PdNS2F6 (Cmmm)

PdNS2F6 was modelled from PtNO2F6 (C2/m; itself a constructed crystal) by replacing Pt by Pd, then replacing O by S.

The geometry is from r2SCAN+D3(BJ) (VASP, 520 eV cutoff) under symmetry constraints. Single-point runs followed with the hybrid HSE06+D3(BJ) (VASP) and SOGGA (VASP). Values from rev-vdW-DF2 (VASP) follow a separate relaxation.

Computing times, on virtual CPUs of a shared Intel Xeon server
Method | k-points | One run
r2SCAN+D3(BJ) (VASP) | 7×7×6 | not given
r2SCAN+D3(BJ) (GPAW) | 7×7×6 | 6.4 min on 8 CPUs
rev-vdW-DF2 (VASP) | 7×7×6 | not given
SOGGA (VASP) | 7×7×6 | not given
HSE06+D3(BJ) (VASP) | 6×6×6 | not given
One run is the wall time to compute the 10-atom cell from scratch, at fixed geometry with those k-points, plus any analysis of its bands, orbitals and charges, which differs between methods. HSE06+D3(BJ) (VASP) takes its exact exchange from every second k-point along each axis.

A machine-learned potential finds that this structure, once disturbed, distorts and gains at least 17 meV per atom. The formation energy's elemental references include the S8 molecule. HSE06+D3(BJ) tends to make a metal's bands too wide and its moments too large, so a GGA is often nearer to measurement. SOGGA is a GGA for solids, which keeps the gradient expansion to second order. The density of states is a broadened average over interpolated bands, and can be 20% or more from the value at the Fermi level itself. A review of the runs doubts the density of states from HSE06+D3(BJ) (VASP), as the k-mesh, or the interpolation on it, may be too coarse.

The crystal is orthorhombic (Cmmm). Its primitive cell in extended XYZ format, in Å:
10
Lattice="3.549 -3.7787 0.0135 3.549 3.7787 0.0135 -0.0202 0 5.3279" pbc="T T T"
N 3.539 0 2.677
S 2.055 0 2.672
S 5.022 0 2.683
F 1.915 0 0.007
F 5.183 0 0.02
F 3.544 -2.467 1.391
F 3.534 2.467 3.964
F 3.534 -2.467 3.964
F 3.544 2.467 1.391
Pd 0 0 0

Property | Method and value
Formation energy (eV/atom) | r2SCAN+D3(BJ) gives −0.935, rev-vdW-DF2 gives −0.918
Volume per atom (Å³) | r2SCAN+D3(BJ) gives 14.29, rev-vdW-DF2 gives 14.63
Density of states at E_F (states/eV per atom) | r2SCAN+D3(BJ) gives 0.27, HSE06+D3(BJ) gives 0.06, rev-vdW-DF2 gives 0.36, SOGGA gives 0.39

It has no band gap in r2SCAN+D3(BJ), and the states at the Fermi level are mainly F p, S p and Pd d. It has none in HSE06+D3(BJ) either.